Relaxed point defects in InAl11O17 (P63/mmc)

Each is one defect in a periodic cell, named by the atoms that it adds and removes. Nearby atoms may have rearranged, and its site needn't be the most stable one. Unless it was free, the lattice is the bulk crystal's, which may come from another functional.

One interstitial Al atom (Al67In6O102, charge +2, atomic moments summing to 0.5 μB), loosely relaxed in r2SCAN:
175
Lattice="8.3958 4.8473 0 0 9.6946 0 0 0 22.8552" pbc="T T T"
Al 2.812 4.926 0.003
Al 5.596 9.768 0.01
Al 2.806 1.704 0.55
Al 5.62 6.534 0.585
Al 8.392 11.374 0.561
O 1.327 0.823 1.145
O 2.812 3.405 1.148
O 0.005 8.259 1.15
O 1.494 5.707 1.153
O 4.135 5.684 1.155
O 7.121 5.669 1.203
O 5.612 8.248 1.157
O 4.254 10.522 1.187
O 6.908 10.539 1.151
O 0.006 3.301 1.262
O 5.612 3.31 1.283
O 2.815 8.163 1.251
Al 1.417 8.925 2.205
Al 0.015 1.726 2.403
Al 1.406 4.134 2.387
Al 4.23 4.142 2.413
Al 7.007 4.112 2.434
Al 2.813 6.545 2.424
Al 4.214 8.953 2.417
Al 7 8.956 2.419
Al 5.629 11.396 2.418
O 2.808 4.93 3.217
O 5.594 9.778 3.226
O 1.406 2.528 3.271
O 4.259 2.536 3.33
O 0.01 4.906 3.267
O 5.635 4.917 3.312
O 7.023 7.344 3.316
O 1.413 7.42 3.306
O 4.183 7.368 3.294
O 0.13 9.761 3.31
O 7.018 12.212 3.307
O 2.714 9.742 3.36
Al 2.836 1.79 3.949
Al 0.017 6.507 4.002
Al 5.587 6.547 4.015
Al 1.476 9.429 4.809
O 2.443 10.978 5.603
O 0 6.386 5.715
O 5.427 6.54 5.736
In 8.287 8.265 5.819
In 5.819 12.948 5.836
In 3.003 7.542 6.132
Al 5.614 6.402 7.443
Al 2.734 11.193 7.378
Al 8.393 11.252 7.43
O 4.179 12.039 8.029
O 1.371 2.367 8.097
O 5.595 4.754 8.098
O 1.442 7.204 8.112
O 4.156 7.21 8.124
O 7.017 7.222 8.124
O 2.797 9.572 8.096
O 8.39 9.611 8.12
O 6.966 12.07 8.104
O 2.788 4.795 8.21
O 5.589 9.615 8.21
O 8.388 14.47 8.215
Al -0.001 1.551 9.014
Al 1.393 3.963 9.013
Al 4.183 3.951 8.977
Al 1.394 8.818 9.022
Al 4.19 8.83 9.045
Al 6.994 8.824 9.035
Al 5.573 11.243 8.983
Al 6.987 13.667 9.032
Al 2.789 6.383 9.091
O 5.571 12.849 10.123
O 0.001 3.164 10.152
O 2.792 8.014 10.162
O 2.797 3.256 10.257
O 1.476 5.544 10.284
O 4.114 5.547 10.276
O 7.067 5.537 10.276
O 5.588 8.105 10.276
O 1.317 10.389 10.269
O 4.267 10.394 10.262
O 6.911 10.389 10.272
O 8.39 12.947 10.27
Al 5.594 6.398 10.868
Al 2.791 11.248 10.859
Al 8.386 11.242 10.867
Al 2.802 4.774 11.424
Al 5.596 9.637 11.419
Al 8.393 14.478 11.42
Al -0.001 3.171 11.987
Al 2.797 8.02 11.999
Al 5.592 12.864 11.97
O 1.484 4.022 12.521
O 4.117 4.024 12.517
O 2.799 6.306 12.523
O 8.394 6.307 12.521
O 1.313 8.875 12.522
O 4.278 8.881 12.52
O 6.914 8.876 12.52
O 5.596 11.158 12.516
O 7.073 13.717 12.514
O 0 6.408 12.667
O 5.597 6.409 12.667
O 2.796 11.256 12.662
Al 2.797 3.168 13.823
Al 1.397 5.606 13.824
Al 4.203 5.606 13.824
Al 6.99 5.606 13.825
Al 5.599 8.019 13.822
Al 1.401 10.452 13.824
Al 4.192 10.453 13.822
Al 7.001 10.454 13.823
Al 8.394 12.864 13.823
O 2.8 4.79 14.596
O 5.598 9.641 14.595
O 8.392 14.485 14.595
O 1.406 2.364 14.696
O 0.001 4.812 14.686
O 5.596 4.812 14.688
O 1.393 7.214 14.694
O 4.206 7.215 14.691
O 6.989 7.215 14.694
O 2.797 9.658 14.686
O 4.188 12.059 14.694
O 7.005 12.059 14.696
Al 0 3.191 15.428
Al 2.801 8.038 15.429
Al 5.597 12.884 15.427
In 2.808 1.631 17.108
O 0.002 3.25 17.138
In 5.58 6.476 17.112
O 2.82 8.074 17.14
In 8.384 11.3 17.102
O 5.592 12.922 17.139
Al 0 3.286 18.849
Al 5.597 3.283 18.85
Al 2.805 8.127 18.851
O 1.409 2.484 19.594
O 4.187 2.481 19.592
O 0.002 4.914 19.591
O 5.598 4.916 19.586
O 1.394 7.329 19.598
O 4.212 7.331 19.609
O 6.987 7.331 19.595
O 2.802 9.757 19.591
O 7.004 12.177 19.601
O 0 0.065 19.686
O 2.803 4.913 19.68
O 5.6 9.763 19.683
Al 1.41 0.877 20.443
Al 2.8 3.291 20.449
Al 6.986 5.725 20.446
Al 0.001 8.134 20.446
Al 1.396 5.72 20.451
Al 4.209 5.719 20.457
Al 5.604 8.141 20.459
Al 4.194 10.572 20.451
Al 7.006 10.569 20.455
O 2.796 1.681 21.613
O 0 6.531 21.619
O 5.612 6.526 21.634
O 1.488 4.162 21.762
O 4.12 4.158 21.758
O 7.075 4.162 21.766
O 2.806 6.434 21.756
O 8.394 6.443 21.761
O 1.315 9.002 21.763
O 4.288 9.011 21.762
O 6.915 9.011 21.76
O 5.586 11.287 21.772
Al 0.002 3.309 22.283
Al 5.596 3.302 22.297
Al 2.81 8.146 22.253
Al 8.384 4.933 22.831

One interstitial In atom (Al66In7O102, charge +3), loosely relaxed in r2SCAN:
175
Lattice="8.3958 4.8473 0 0 9.6946 0 0 0 22.8552" pbc="T T T"
Al 2.748 4.88 0.012
Al 5.548 9.731 0.012
Al 2.746 1.664 0.556
Al 5.553 6.494 0.58
Al 8.333 11.34 0.556
O 1.249 0.798 1.16
O 2.741 3.362 1.177
O 4.071 5.645 1.18
O 7.046 5.632 1.228
O 1.42 5.658 1.18
O 2.757 8.108 1.239
O 5.548 8.203 1.18
O 4.21 10.491 1.18
O 6.86 10.496 1.178
O 8.334 13.07 1.16
O 5.539 3.277 1.301
O 8.332 8.115 1.301
Al 1.37 8.909 2.196
Al 1.342 4.079 2.415
Al 4.148 4.089 2.438
Al 6.918 4.068 2.424
Al 2.752 6.499 2.403
Al 8.337 6.524 2.424
Al 4.147 8.917 2.403
Al 6.934 8.913 2.438
Al 5.539 11.348 2.415
O 2.735 4.896 3.24
O 5.528 9.733 3.24
O 1.324 2.47 3.319
O 4.089 7.339 3.326
O 1.339 7.376 3.284
O 0.023 9.687 3.329
O 2.682 9.702 3.284
O 6.923 12.168 3.318
O 4.175 2.483 3.352
O 5.556 4.875 3.364
O 6.957 7.3 3.364
O 8.338 9.692 3.353
Al 2.757 1.675 3.962
Al 5.499 6.525 4.011
Al 8.327 11.325 3.96
In 1.317 8.935 5.015
O 0.092 6.88 5.663
O 2.492 11.034 5.665
In 0.062 3.227 5.783
O 5.255 6.663 5.768
In 5.632 12.886 5.785
In 3.356 7.767 6.265
Al 0.074 6.498 7.392
Al 2.811 11.236 7.392
Al 5.693 6.413 7.457
O 0.066 4.83 8.029
O 4.251 12.078 8.031
O 1.432 2.411 8.079
O 5.662 4.776 8.07
O 1.547 7.253 8.073
O 4.238 7.253 8.133
O 7.095 7.258 8.07
O 2.892 9.585 8.074
O 7.028 12.104 8.079
O 2.866 4.842 8.191
O 5.64 9.647 8.191
O 0.077 9.655 8.155
Al 0.069 1.589 9.005
Al 1.455 4.017 8.981
Al 4.248 3.987 8.99
Al 1.467 8.853 9.029
Al 7.071 8.877 8.989
Al 5.649 11.281 8.982
Al 7.058 13.695 9.006
Al 2.842 6.413 9.108
Al 4.267 8.882 9.108
O 0.057 3.22 10.108
O 5.641 12.89 10.109
O 2.856 3.295 10.237
O 7.136 5.58 10.227
O 0.064 8.14 10.231
O 2.857 8.05 10.159
O 1.382 10.424 10.231
O 6.974 10.428 10.237
O 1.529 5.583 10.254
O 4.179 5.585 10.256
O 5.653 8.137 10.256
O 4.329 10.434 10.254
Al 0.046 6.436 10.861
Al 5.661 6.431 10.87
Al 2.849 11.291 10.861
Al 2.855 4.805 11.423
Al 0.053 9.669 11.411
Al 5.666 9.674 11.422
Al 0.052 3.211 11.971
Al 2.851 8.054 12.016
Al 5.645 12.899 11.972
O 0.049 1.499 12.486
O 1.533 4.058 12.499
O 4.166 4.055 12.501
O 2.849 6.335 12.505
O 1.363 8.913 12.499
O 4.338 8.914 12.505
O 6.971 8.912 12.5
O 5.652 11.192 12.499
O 7.126 13.757 12.486
O 0.047 6.443 12.652
O 5.648 6.438 12.657
O 2.843 11.287 12.652
Al 2.841 3.198 13.825
Al 1.44 5.637 13.824
Al 4.25 5.636 13.826
Al 7.031 5.639 13.824
Al 0.043 8.049 13.82
Al 5.643 8.05 13.825
Al 1.45 10.487 13.821
Al 4.238 10.483 13.824
Al 7.051 10.489 13.826
O 2.845 4.821 14.583
O 0.043 9.674 14.575
O 5.647 9.674 14.583
O 1.444 2.399 14.682
O 0.047 4.839 14.678
O 5.642 4.835 14.677
O 1.437 7.247 14.672
O 4.243 7.25 14.677
O 7.033 7.246 14.676
O 2.842 9.681 14.672
O 4.232 12.089 14.678
O 7.044 12.099 14.682
Al 0.035 3.217 15.427
Al 2.834 8.063 15.428
Al 5.631 12.91 15.427
In 2.816 1.642 17.135
O -0.001 3.247 17.139
In 5.587 6.488 17.148
O 2.818 8.073 17.138
In 8.385 11.304 17.135
O 5.585 12.918 17.139
Al 2.768 8.102 18.847
Al 5.559 3.258 18.85
Al 8.36 8.108 18.85
O 1.363 2.45 19.603
O 4.147 2.451 19.598
O 5.549 4.886 19.594
O 1.355 7.301 19.599
O 4.165 7.297 19.615
O 6.944 7.303 19.594
O 2.756 9.726 19.599
O 8.352 9.734 19.597
O 6.961 12.146 19.603
O 2.752 4.876 19.691
O 8.346 4.882 19.696
O 5.554 9.73 19.691
Al 1.363 0.843 20.445
Al 6.937 5.696 20.449
Al 8.352 12.949 20.446
Al 2.753 3.255 20.455
Al 1.348 5.689 20.454
Al 4.158 5.685 20.459
Al 5.557 8.108 20.46
Al 4.148 10.539 20.454
Al 6.959 10.539 20.454
O 2.747 1.646 21.622
O 5.557 6.492 21.639
O 8.348 11.348 21.622
O 1.429 4.123 21.781
O 4.061 4.119 21.776
O 7.016 4.129 21.778
O 2.75 6.392 21.768
O 8.333 6.41 21.779
O 1.261 8.973 21.772
O 4.241 8.973 21.768
O 6.864 8.974 21.776
O 5.545 11.251 21.781
Al 2.757 8.109 22.241
Al 5.539 3.266 22.299
Al 8.342 8.12 22.299
Al 8.32 4.897 22.835

One interstitial In atom (Al66In7O102, charge +1), relaxed in r2SCAN:
175
Lattice="8.3958 4.8473 0 0 9.6946 0 0 0 22.8552" pbc="T T T"
Al 2.804 4.847 0.001
Al 5.602 9.698 0.001
Al 0.004 6.461 0.56
Al 5.598 6.467 0.559
Al 2.805 11.313 0.56
O 2.807 3.326 1.14
O 1.484 5.607 1.137
O 4.121 5.611 1.138
O 7.083 5.608 1.131
O 0.003 8.177 1.13
O 5.599 8.175 1.137
O 1.32 10.455 1.126
O 4.285 10.462 1.14
O 6.922 10.456 1.14
O 0.003 3.234 1.256
O 5.599 3.232 1.264
O 2.803 8.079 1.252
Al 0.004 1.635 2.37
Al 1.404 4.036 2.404
Al 4.206 4.042 2.414
Al 6.989 4.034 2.374
Al 2.799 6.467 2.399
Al 1.421 8.879 2.367
Al 4.198 8.891 2.402
Al 7.001 8.884 2.405
Al 5.604 11.315 2.413
O 2.802 4.851 3.206
O 0.01 9.697 3.184
O 5.601 9.695 3.206
O 1.387 2.427 3.282
O 0.005 4.817 3.304
O 5.612 4.833 3.296
O 1.414 7.286 3.285
O 4.175 7.287 3.297
O 7.018 7.273 3.289
O 2.796 9.68 3.282
O 4.229 12.135 3.321
O 6.992 12.137 3.294
Al 0.008 6.455 3.992
Al 5.594 6.472 3.991
Al 2.806 11.313 3.993
O 2.669 1.551 5.712
In 0.006 3.341 5.714
O 0.001 6.471 5.713
O 5.542 6.49 5.713
In 2.96 7.95 5.722
In 0.211 9.737 5.712
In 5.65 12.935 5.696
Al 0.006 6.455 7.433
Al 5.593 6.47 7.435
Al 2.806 11.313 7.432
O 1.386 2.426 8.143
O 0.003 4.817 8.121
O 5.61 4.833 8.132
O 1.414 7.286 8.139
O 4.172 7.288 8.127
O 7.017 7.273 8.136
O 2.794 9.679 8.141
O 4.226 12.133 8.107
O 6.992 12.135 8.135
O 2.799 4.85 8.22
O 0.008 9.697 8.244
O 5.599 9.693 8.22
Al 1.401 4.036 9.021
Al 4.205 4.04 9.01
Al 2.797 6.465 9.027
Al 4.195 8.891 9.024
Al 7 8.883 9.021
Al 5.602 11.314 9.01
Al 0.003 1.636 9.055
Al 6.986 4.033 9.05
Al 1.42 8.878 9.06
O 0.001 3.234 10.171
O 5.597 3.231 10.162
O 2.802 8.078 10.174
O 1.318 0.76 10.3
O 2.805 3.325 10.286
O 1.482 5.607 10.289
O 4.119 5.612 10.287
O 7.082 5.608 10.296
O 0.003 8.176 10.297
O 5.598 8.174 10.289
O 4.282 10.46 10.287
O 6.92 10.455 10.286
Al 2.804 1.618 10.865
Al 0.002 6.461 10.866
Al 5.597 6.465 10.866
Al 0.002 0.001 11.44
Al 2.802 4.847 11.425
Al 5.6 9.697 11.424
Al 0.002 3.234 11.998
Al 5.598 3.231 11.993
Al 2.802 8.079 12.001
O 0.001 1.523 12.542
O 1.486 4.087 12.536
O 4.119 4.088 12.535
O 7.079 4.087 12.54
O 2.801 6.367 12.537
O 1.32 8.934 12.542
O 4.283 8.937 12.536
O 6.916 8.936 12.536
O 5.601 11.216 12.535
O 2.8 1.616 12.674
O 0.003 6.465 12.674
O 5.6 6.464 12.674
Al 1.408 0.812 13.835
Al 2.8 3.226 13.831
Al 1.397 5.659 13.831
Al 4.206 5.659 13.83
Al 6.992 5.661 13.836
Al 0.002 8.072 13.836
Al 5.6 8.075 13.831
Al 4.195 10.506 13.831
Al 7.004 10.507 13.831
O 0.002 0.001 14.613
O 2.802 4.848 14.609
O 5.6 9.696 14.61
O 1.413 2.419 14.703
O 4.189 2.418 14.7
O 0.003 4.861 14.699
O 5.598 4.861 14.703
O 1.391 7.265 14.703
O 4.211 7.266 14.699
O 6.987 7.267 14.703
O 2.802 9.708 14.703
O 7.009 12.112 14.703
Al 0.002 3.234 15.431
Al 5.598 3.232 15.431
Al 2.802 8.079 15.431
In 2.795 1.618 17.139
O 0.007 3.236 17.141
In 5.593 6.464 17.139
O 2.808 8.077 17.141
In 8.391 11.313 17.139
O 5.601 12.924 17.141
Al 0.003 3.234 18.851
Al 2.803 8.079 18.851
Al 5.599 12.926 18.851
O 1.414 2.419 19.579
O 4.19 2.418 19.582
O 0.004 4.861 19.582
O 5.6 4.861 19.578
O 1.393 7.265 19.579
O 4.212 7.266 19.582
O 6.988 7.267 19.578
O 2.803 9.708 19.579
O 7.011 12.113 19.579
O 0.003 0.001 19.667
O 2.803 4.848 19.67
O 5.602 9.696 19.671
Al 1.409 0.812 20.445
Al 1.399 5.659 20.45
Al 6.993 5.66 20.445
Al 0.004 8.073 20.445
Al 2.802 3.227 20.45
Al 4.207 5.659 20.45
Al 5.601 8.075 20.45
Al 4.197 10.506 20.45
Al 7.005 10.508 20.45
O 2.802 1.617 21.607
O 0.004 6.465 21.607
O 5.601 6.464 21.607
O 0.002 1.523 21.74
O 1.487 4.087 21.745
O 4.12 4.088 21.746
O 7.08 4.088 21.742
O 2.803 6.367 21.744
O 1.321 8.934 21.739
O 4.285 8.938 21.745
O 6.917 8.937 21.745
O 5.602 11.217 21.746
Al 0.003 3.235 22.282
Al 5.599 3.232 22.288
Al 2.804 8.079 22.279
Al 0.003 0.002 22.841

One interstitial In atom (Al66In7O102, charge +2, atomic moments summing to 0.8 μB), relaxed in r2SCAN:
175
Lattice="8.3958 4.8473 0 0 9.6946 0 0 0 22.8552" pbc="T T T"
Al 2.778 4.863 0.011
Al 5.578 9.714 0.011
Al 2.775 1.635 0.565
Al 5.577 6.48 0.569
Al 8.372 11.33 0.565
O 1.286 0.777 1.16
O 2.776 3.34 1.165
O 1.453 5.624 1.158
O 4.098 5.63 1.167
O 7.063 5.622 1.183
O 5.574 8.186 1.167
O 4.256 10.48 1.158
O 6.896 10.476 1.165
O 8.37 13.048 1.159
O 5.571 3.255 1.285
O 2.782 8.094 1.259
O 8.367 8.098 1.284
Al 1.402 8.891 2.349
Al 6.963 4.049 2.401
Al 1.375 4.058 2.414
Al 4.178 4.061 2.428
Al 2.767 6.485 2.405
Al 8.376 6.496 2.401
Al 4.168 8.912 2.405
Al 6.973 8.902 2.427
Al 5.574 11.331 2.414
O 2.773 4.872 3.228
O 5.568 9.712 3.228
O 0.004 0.003 3.266
O 1.357 2.451 3.315
O 4.208 2.461 3.345
O 5.587 4.847 3.336
O 1.383 7.309 3.283
O 4.131 7.315 3.336
O 6.997 7.289 3.337
O 2.762 9.698 3.283
O 8.373 9.676 3.344
O 6.957 12.15 3.315
Al 2.788 1.631 3.981
Al 5.561 6.49 3.985
Al 8.382 11.32 3.98
In 0.805 9.234 5.606
O 2.588 1.495 5.703
In 0.096 3.186 5.695
O 5.302 6.639 5.722
O 0.003 6.712 5.703
In 5.694 12.875 5.7
In 3.319 7.79 5.872
Al 0.029 6.458 7.425
Al 5.626 6.452 7.44
Al 2.821 11.296 7.425
O 1.406 2.423 8.108
O 0.031 4.811 8.07
O 5.635 4.816 8.087
O 1.452 7.272 8.113
O 4.171 7.292 8.066
O 7.047 7.261 8.088
O 2.829 9.656 8.113
O 4.25 12.118 8.068
O 7.004 12.121 8.107
O 2.829 4.846 8.191
O 0.048 9.672 8.16
O 5.618 9.677 8.191
Al 0.033 1.615 9.017
Al 1.425 4.029 8.998
Al 4.228 4.023 8.991
Al 2.811 6.447 9.038
Al 1.447 8.865 9.043
Al 4.222 8.891 9.039
Al 7.03 8.877 8.991
Al 5.624 11.301 8.997
Al 7.018 13.713 9.017
O 0.023 3.225 10.133
O 5.619 12.917 10.132
O 4.148 5.607 10.248
O 7.114 5.592 10.24
O 2.833 8.064 10.153
O 5.619 8.153 10.248
O 2.83 3.313 10.252
O 1.505 5.596 10.26
O 0.031 8.165 10.253
O 1.344 10.44 10.253
O 4.306 10.448 10.26
O 6.946 10.443 10.252
Al 5.631 6.449 10.854
Al 0.025 6.451 10.853
Al 2.825 11.303 10.854
Al 2.83 4.83 11.411
Al 0.029 9.683 11.418
Al 5.632 9.684 11.411
Al 0.028 3.223 11.978
Al 2.83 8.066 11.997
Al 5.623 12.914 11.978
O 0.027 1.51 12.504
O 1.512 4.074 12.507
O 4.144 4.076 12.506
O 2.828 6.352 12.509
O 1.345 8.923 12.509
O 4.313 8.925 12.509
O 6.942 8.922 12.506
O 5.628 11.204 12.507
O 7.106 13.77 12.503
O 5.628 6.45 12.651
O 0.027 6.455 12.653
O 2.823 11.299 12.653
Al 2.823 3.212 13.819
Al 1.421 5.647 13.819
Al 4.232 5.647 13.819
Al 7.016 5.649 13.822
Al 0.027 8.059 13.821
Al 5.625 8.061 13.819
Al 1.434 10.496 13.821
Al 4.22 10.495 13.819
Al 7.03 10.499 13.819
O 2.826 4.834 14.586
O 0.027 9.684 14.583
O 5.627 9.684 14.585
O 1.431 2.409 14.684
O 0.027 4.848 14.677
O 5.623 4.846 14.679
O 1.419 7.255 14.679
O 4.23 7.257 14.678
O 7.015 7.256 14.679
O 2.826 9.693 14.679
O 4.215 12.102 14.678
O 7.029 12.106 14.684
Al 0.021 3.225 15.424
Al 2.822 8.07 15.424
Al 5.617 12.918 15.424
In 2.806 1.629 17.142
O 0.007 3.248 17.136
O 5.591 3.228 17.137
O 2.82 8.073 17.136
In 8.391 11.299 17.142
In 5.582 6.472 17.15
Al 5.58 3.245 18.849
Al 2.786 8.092 18.847
Al 8.381 8.095 18.849
O 1.389 2.434 19.593
O 4.17 2.436 19.592
O 5.576 4.874 19.589
O 1.374 7.284 19.589
O 4.189 7.282 19.598
O 6.968 7.285 19.588
O 2.78 9.718 19.589
O 8.376 9.721 19.592
O 6.987 12.13 19.593
O 2.778 4.863 19.686
O 8.374 4.866 19.688
O 5.578 9.714 19.686
Al 1.387 0.828 20.451
Al 2.778 3.241 20.455
Al 1.374 5.676 20.455
Al 4.183 5.674 20.457
Al 6.967 5.678 20.452
Al 5.58 8.092 20.456
Al 4.172 10.523 20.455
Al 6.983 10.525 20.456
Al 8.377 12.936 20.45
O 2.776 1.631 21.62
O 5.581 6.479 21.624
O 8.377 11.331 21.62
O 1.461 4.103 21.765
O 4.093 4.105 21.766
O 7.053 4.108 21.767
O 2.779 6.381 21.762
O 8.37 6.388 21.767
O 1.294 8.953 21.761
O 4.264 8.954 21.762
O 6.892 8.954 21.765
O 5.578 11.233 21.765
Al 5.573 3.249 22.295
Al 2.781 8.095 22.277
Al 8.374 8.1 22.295
Al 8.368 4.869 22.851

O in place of one Al atom (Al65In6O103, charge +1, atomic moments summing to 1.5 μB), loosely relaxed in r2SCAN:
174
Lattice="8.3958 4.8473 0 0 9.6946 0 0 0 22.8552" pbc="T T T"
Al 5.48 6.528 0.448
Al 2.77 1.63 0.571
Al 8.387 11.268 0.584
O 6.895 5.504 1.004
O 2.826 3.346 1.12
O 1.5 5.599 1.142
O 4.099 5.641 1.118
O 5.539 8.177 1.074
O 4.253 10.443 1.132
O 6.886 10.416 1.125
O 0.018 3.236 1.218
O 2.789 8.068 1.249
O 1.397 0.817 1.255
O 5.588 12.872 1.302
O 0.003 7.926 1.41
Al 1.334 8.899 2.233
Al 4.198 8.875 2.334
Al 0.119 1.622 2.38
Al 4.21 4.016 2.433
Al 1.412 4.05 2.415
Al 2.798 6.459 2.398
Al 7.02 8.876 2.374
Al 7.033 13.616 2.446
Al 5.583 11.278 2.453
O 7.009 7.221 3.134
O 2.819 4.857 3.204
O 8.382 4.859 3.164
O 5.587 9.638 3.184
O 1.401 2.477 3.339
O 0.006 4.85 3.253
O 5.62 4.817 3.254
O 4.167 7.301 3.345
O 2.795 9.614 3.34
O 4.19 12.098 3.312
O 6.919 12.075 3.414
O 1.499 7.318 3.451
Al 2.781 1.616 4.019
Al 5.65 6.439 3.98
Al 8.395 11.289 4.035
In 2.74 8.305 5.119
O 5.686 6.508 5.692
O 2.766 10.952 5.707
O 8.394 11.344 5.739
In 5.761 12.867 5.799
In 8.268 8.034 5.906
Al 0.034 6.444 7.449
Al 5.608 6.444 7.412
Al 2.812 11.23 7.427
O 1.405 2.401 8.117
O 0.021 4.795 8.139
O 5.618 4.808 8.132
O 7.04 7.256 8.133
O 4.22 12.089 8.12
O 2.817 4.821 8.237
O 1.43 7.248 8.168
O 4.216 7.247 8.152
O 2.819 9.64 8.18
O 0.019 9.665 8.247
O 5.623 9.666 8.246
O 6.999 12.1 8.152
Al 0.027 1.592 9.034
Al 1.422 4.006 9.028
Al 4.22 4.008 9.011
Al 2.826 6.447 9.015
Al 1.427 8.846 9.031
Al 4.215 8.845 9.022
Al 7.022 8.859 9.049
Al 5.607 11.287 9.03
Al 7.006 13.709 9.035
O 0.026 3.203 10.175
O 2.826 8.05 10.191
O 5.608 12.902 10.172
O 2.816 3.302 10.3
O 1.499 5.581 10.315
O 4.138 5.584 10.313
O 7.091 5.586 10.311
O 5.631 8.149 10.316
O 0.014 8.15 10.318
O 1.334 10.44 10.311
O 4.311 10.439 10.312
O 6.945 10.429 10.315
Al 0.026 6.44 10.877
Al 5.611 6.442 10.877
Al 2.824 11.289 10.864
Al 2.819 4.83 11.433
Al 0.017 9.676 11.43
Al 5.621 9.676 11.439
Al 0.028 3.217 11.997
Al 2.827 8.064 12
Al 5.612 12.91 11.994
O 0.015 1.505 12.554
O 1.5 4.08 12.561
O 4.137 4.074 12.558
O 2.822 6.357 12.571
O 1.336 8.916 12.555
O 4.312 8.913 12.562
O 6.947 8.922 12.567
O 5.629 11.203 12.562
O 7.095 13.765 12.563
O 0.025 6.448 12.703
O 5.614 6.455 12.704
O 2.83 11.304 12.673
Al 2.836 3.214 13.847
Al 7.013 5.649 13.84
Al 4.216 5.657 13.847
Al 0.024 8.067 13.828
Al 1.432 10.499 13.814
Al 7.027 10.486 13.837
Al 1.42 5.645 13.851
Al 5.613 8.066 13.854
Al 4.221 10.51 13.851
O 2.822 4.837 14.633
O 0.026 9.687 14.623
O 5.624 9.687 14.631
O 1.443 2.4 14.687
O 5.616 4.861 14.728
O 1.402 7.257 14.742
O 7.007 7.255 14.737
O 2.819 9.715 14.677
O 4.218 12.109 14.723
O 7.04 12.097 14.737
O 0.023 4.851 14.755
O 4.218 7.265 14.753
Al 0.056 3.197 15.422
Al 2.803 8.127 15.427
Al 5.609 12.921 15.446
In 8.264 11.453 16.986
O 0.241 2.998 17.139
In 5.617 6.369 17.071
O 2.681 8.414 17.132
O 5.744 12.956 17.159
In 2.287 1.394 17.591
Al 0 3.279 18.831
Al 2.767 8.132 18.826
Al 5.633 3.287 18.87
O 1.483 2.42 19.443
O 6.91 7.359 19.413
O 4.181 2.466 19.532
O 1.393 7.258 19.505
O 4.18 7.334 19.516
O 2.761 9.83 19.474
O 2.813 4.882 19.635
O 5.615 4.925 19.578
O 8.393 9.733 19.565
O 5.587 9.793 19.636
O 8.386 4.887 19.664
O 7.015 12.211 19.692
Al 2.812 3.277 20.434
Al 1.405 5.682 20.422
Al 4.201 5.723 20.407
Al 7.028 5.818 20.385
Al 5.572 8.158 20.37
Al 4.18 10.567 20.435
Al 0.115 8.118 20.454
Al 7.008 10.559 20.459
Al 1.335 0.839 20.624
O 8.379 6.645 21.444
O 5.579 6.56 21.524
O 2.786 1.666 21.59
O 0.014 6.498 21.615
O 1.386 8.917 21.587
O 1.493 4.143 21.698
O 4.1 4.114 21.731
O 2.822 6.394 21.716
O 4.248 8.988 21.684
O 6.886 9.011 21.7
O 5.551 11.252 21.749
O 6.894 4.236 21.809
Al 2.768 8.111 22.258
Al 8.384 8.16 22.251
Al 5.477 3.204 22.374
Al 2.79 4.87 22.847
O 7.701 4.85 22.847
Al 5.569 9.718 22.832
